Relaxed crystal structures

Gd2AgO4 (Cmce), relaxed in r2SCAN:
{"group": "Cmce", "cell": {"a": 11.944, "b": 5.753, "c": 5.746}, "sites": [["Ag", "4a", 0, 0, 0], ["Gd", "8d", 0.3421, 0, 0], ["O", "8e", 0.25, 0.2383, 0.25], ["O", "8f", 0, 0.1783, 0.6786]]}

La2AgO4 (Cmce), relaxed in r2SCAN:
{"group": "Cmce", "cell": {"a": 12.559, "b": 5.882, "c": 5.879}, "sites": [["Ag", "4a", 0, 0, 0], ["La", "8d", 0.3471, 0, 0], ["O", "8e", 0.25, 0.2413, 0.25], ["O", "8f", 0, 0.208, 0.7082]]}

Ac2AgO4 (I4/mmm), relaxed in r2SCAN:
{"group": "I4/mmm", "cell": {"a": 4.24, "c": 12.938}, "sites": [["Ag", "2a", 0, 0, 0], ["Ac", "4e", 0, 0, 0.3506], ["O", "4c", 0, 0.5, 0], ["O", "4d", 0, 0.5, 0.25]]}

Ra2AgO3 (Immm), relaxed in r2SCAN:
{"group": "Immm", "cell": {"a": 3.89, "b": 4.378, "c": 13.817}, "sites": [["Ag", "2a", 0, 0, 0], ["Ra", "4i", 0, 0, 0.3536], ["O", "4i", 0, 0, 0.1544], ["O", "2d", 0, 0.5, 0]]}

Ra2AgO3 (C2/m), relaxed in r2SCAN:
{"group": "C2/m", "cell": {"a": 5.907, "b": 13.704, "c": 5.909, "beta": 98.16}, "sites": [["Ag", "2a", 0, 0, 0], ["Ag", "2d", 0, 0.5, 0.5], ["Ra", "4g", 0, 0.3535, 0], ["Ra", "4h", 0, 0.8543, 0.5], ["O", "4g", 0, 0.1517, 0], ["O", "4h", 0, 0.656, 0.5], ["O", "4i", 0.7669, 0, 0.2246]]}

RaAc2AgO5 (P4/mbm), relaxed in r2SCAN:
{"group": "P4/mbm", "cell": {"a": 7.139, "c": 6.237}, "sites": [["Ra", "2a", 0, 0, 0], ["Ac", "4h", 0.1732, 0.6732, 0.5], ["Ag", "2d", 0, 0.5, 0], ["O", "2b", 0, 0, 0.5], ["O", "8k", 0.3551, 0.8551, 0.2475]]}

Ra2AgO3 (P42/mmc), relaxed in r2SCAN:
{"group": "P4_2/mmc", "cell": {"a": 4.166, "c": 13.756}, "sites": [["Ag", "2c", 0, 0.5, 0], ["Ra", "4i", 0, 0.5, 0.3541], ["O", "4i", 0, 0.5, 0.1583], ["O", "2a", 0, 0, 0]]}

Ra2AgO3 (P-1), relaxed in r2SCAN:
{"group": "P-1", "cell": {"a": 3.951, "b": 6.396, "c": 10.063, "alpha": 74.2, "beta": 82.76, "gamma": 85.7}, "sites": [["Ag", "2i", 0.1199, 0.0946, 0.3431], ["Ra", "2i", 0.2744, 0.7691, 0.9452], ["Ra", "2i", 0.281, 0.3697, 0.6745], ["O", "2i", 0.0996, 0.7656, 0.4909], ["O", "2i", 0.1753, 0.4126, 0.1781], ["O", "2i", 0.2244, 0.9343, 0.1724]]}
